Relaxed structures: R-3c ZnCO3(10-14) on Pnma ThS2(011)

2 cells of ZnCO3(10-14) on 1 of ThS2(011), with [20-2-1] along [100]; the film is strained by +3.6% and −0.4% in the plane and −1.0% along its normal. The learned potential PET-MAD placed the film on the substrate, for up to three pairs of terminations. DFT then relaxed up to 6 Å on each side of the interface, with the rest of the substrate held and the rest of the film rigid, and the same atoms of each slab alone.

The interface (C28O84S48Th24Zn28), relaxed in r2SCAN+rVV10:
212
Lattice="7.2693 0 0 0 9.6302 0 0 0 56" pbc="T T F"
S 0.563 4.728 7.539
S 3.074 9.544 7.539
S 4.804 2.711 8.018
S 6.101 7.526 8.017
Th 1.586 7.394 8.647
Th 2.051 2.577 8.652
Th 5.203 0.22 9.359
Th 5.702 5.037 9.358
S 0.745 0.227 9.576
S 2.893 5.042 9.576
S 7.253 3.162 10.673
S 3.652 7.977 10.673
S 3.372 1.856 11.146
S 0.263 6.671 11.144
S 6.169 0.014 12.067
S 4.738 4.829 12.066
Th 1.926 4.471 12.304
Th 1.709 9.287 12.3
Th 5.458 2.441 13.262
Th 5.446 7.256 13.262
S 1.016 2.067 13.448
S 2.619 6.882 13.448
S 3.844 0.247 14.352
S 7.06 5.062 14.352
S 3.425 3.758 15
S 0.209 8.573 15
S 6.253 1.938 15.904
S 4.651 6.754 15.904
Th 1.812 1.564 16.09
Th 1.823 6.379 16.09
Th 5.458 4.348 17.1
Th 5.446 9.163 17.1
S 1.016 3.973 17.286
S 2.619 8.789 17.286
S 3.844 2.154 18.19
S 7.06 6.969 18.19
S 0.209 0.85 18.838
S 3.425 5.665 18.838
S 6.253 3.845 19.742
S 4.651 8.661 19.742
Th 1.812 3.471 19.928
Th 1.823 8.286 19.928
Th 5.446 1.44 20.937
Th 5.458 6.255 20.937
S 2.619 1.065 21.123
S 1.016 5.88 21.123
S 3.844 4.061 22.027
S 7.06 8.876 22.027
S 0.209 2.757 22.675
S 3.425 7.572 22.675
S 4.651 0.937 23.579
S 6.253 5.752 23.579
Th 1.823 0.563 23.765
Th 1.812 5.378 23.765
Th 5.427 3.344 24.722
Th 5.469 8.153 24.782
S 2.613 2.976 24.905
S 1.034 7.791 25.023
S 7.038 1.184 25.824
S 3.868 5.934 25.936
S 0.275 4.705 26.437
S 3.455 9.432 26.432
S 4.564 2.801 27.357
Th 1.785 2.546 27.549
S 6.314 7.653 27.465
Th 1.843 7.302 27.779
Th 5.645 0.516 28.437
Th 5.435 5.234 28.453
S 1.043 0.161 28.775
S 2.832 4.753 29.13
S 6.986 3.102 29.328
S 3.809 8.178 29.543
O 0.754 6.721 30.052
O 5.584 5.51 30.793
O 5.768 0.665 30.877
O 2.292 2.123 31.001
C 0.842 6.252 31.235
Zn 2.96 4.016 31.476
O 1.101 5.021 31.517
C 4.984 1.394 31.643
O 4.967 2.654 31.575
Zn 6.81 3.679 31.596
O 1.438 0.172 31.686
C 1.45 1.471 31.674
C 4.951 6.243 31.658
Zn 3.24 8.761 31.665
Zn 6.921 8.746 31.779
O 5.238 7.453 31.855
O 0.624 7.05 32.243
O 3.985 5.683 32.318
O 0.549 2.079 32.397
O 4.226 0.754 32.46
O 2.838 3.297 33.514
O 6.434 4.556 33.467
O 2.889 8.08 33.541
O 6.548 9.368 33.647
Zn 0.271 6.32 34.246
O 2.094 0.384 34.342
Zn 0.259 1.517 34.342
Zn 3.869 1.529 34.309
O 5.681 2.62 34.283
C 2.037 3.931 34.288
C 5.664 3.909 34.273
O 2.024 5.22 34.292
Zn 3.855 6.306 34.29
C 2.09 8.731 34.321
O 5.744 7.414 34.381
C 5.724 8.698 34.382
O 1.239 3.271 35.062
O 4.881 4.566 35.056
O 1.284 8.066 35.071
O 4.891 9.353 35.108
O 7.219 0.845 36.24
O 3.545 2.146 36.204
O 7.219 5.66 36.24
O 3.545 6.961 36.204
O 2.81 0.207 37.032
C 2.773 1.495 37.007
C 6.415 1.497 37.013
O 6.387 2.786 36.987
Zn 0.963 3.909 37.008
Zn 4.598 3.905 37.011
O 2.81 5.022 37.032
C 2.773 6.31 37.007
C 6.415 6.312 37.013
O 6.387 7.601 36.987
Zn 0.963 8.724 37.008
Zn 4.598 8.72 37.011
O 5.644 0.858 37.807
O 1.972 2.157 37.786
O 5.644 5.673 37.807
O 1.972 6.972 37.786
O 4.269 3.253 38.941
O 0.595 4.553 38.904
O 4.269 8.068 38.941
O 0.595 9.369 38.904
O 3.437 0.378 39.688
Zn 1.648 1.497 39.712
Zn 5.282 1.502 39.708
O 7.129 2.615 39.732
C 3.465 3.905 39.713
C 7.092 3.903 39.707
O 3.437 5.193 39.688
Zn 1.648 6.312 39.712
Zn 5.282 6.317 39.708
O 7.129 7.43 39.732
C 3.465 8.72 39.713
C 7.092 8.718 39.707
O 2.694 3.266 40.508
O 6.292 4.564 40.486
O 2.694 8.081 40.508
O 6.292 9.38 40.486
O 1.319 0.845 41.641
O 4.914 2.146 41.605
O 1.319 5.66 41.641
O 4.914 6.961 41.605
O 4.179 0.207 42.433
C 0.515 1.497 42.413
C 4.142 1.495 42.407
O 0.487 2.786 42.388
Zn 2.333 3.909 42.408
Zn 5.968 3.905 42.412
O 4.179 5.022 42.433
C 0.515 6.312 42.413
C 4.142 6.31 42.407
O 0.487 7.601 42.388
Zn 2.333 8.724 42.408
Zn 5.968 8.72 42.412
O 7.014 0.858 43.208
O 3.342 2.157 43.186
O 7.014 5.673 43.208
O 3.342 6.972 43.186
O 5.668 3.266 44.339
O 2.038 4.55 44.337
O 5.668 8.081 44.339
O 2.038 9.365 44.337
O 4.852 0.377 45.139
Zn 3.017 1.476 45.136
Zn 6.654 1.53 45.146
O 1.211 2.628 45.129
C 1.212 3.911 45.088
C 4.845 3.908 45.091
O 4.852 5.192 45.139
Zn 3.017 6.291 45.136
Zn 6.654 6.345 45.146
O 1.211 7.443 45.129
C 1.212 8.726 45.088
C 4.845 8.723 45.091
O 4.012 3.238 45.807
O 0.386 4.584 45.81
O 4.012 8.053 45.807
O 0.386 9.399 45.81
O 2.719 0.817 47.111
O 6.351 2.193 47.111
O 2.719 5.633 47.111
O 6.351 7.008 47.111
Zn 3.647 3.858 47.7
Zn 0.013 3.966 47.701
Zn 3.647 8.673 47.7
Zn 0.013 8.781 47.701
O 5.466 0.292 47.936
C 1.825 1.417 47.875
C 5.457 1.592 47.876
O 1.831 2.718 47.932
O 5.466 5.107 47.936
C 1.825 6.232 47.875
C 5.457 6.407 47.876
O 1.831 7.533 47.932
O 0.992 0.726 48.524
O 4.627 2.285 48.526
O 0.992 5.542 48.524
O 4.627 7.101 48.526
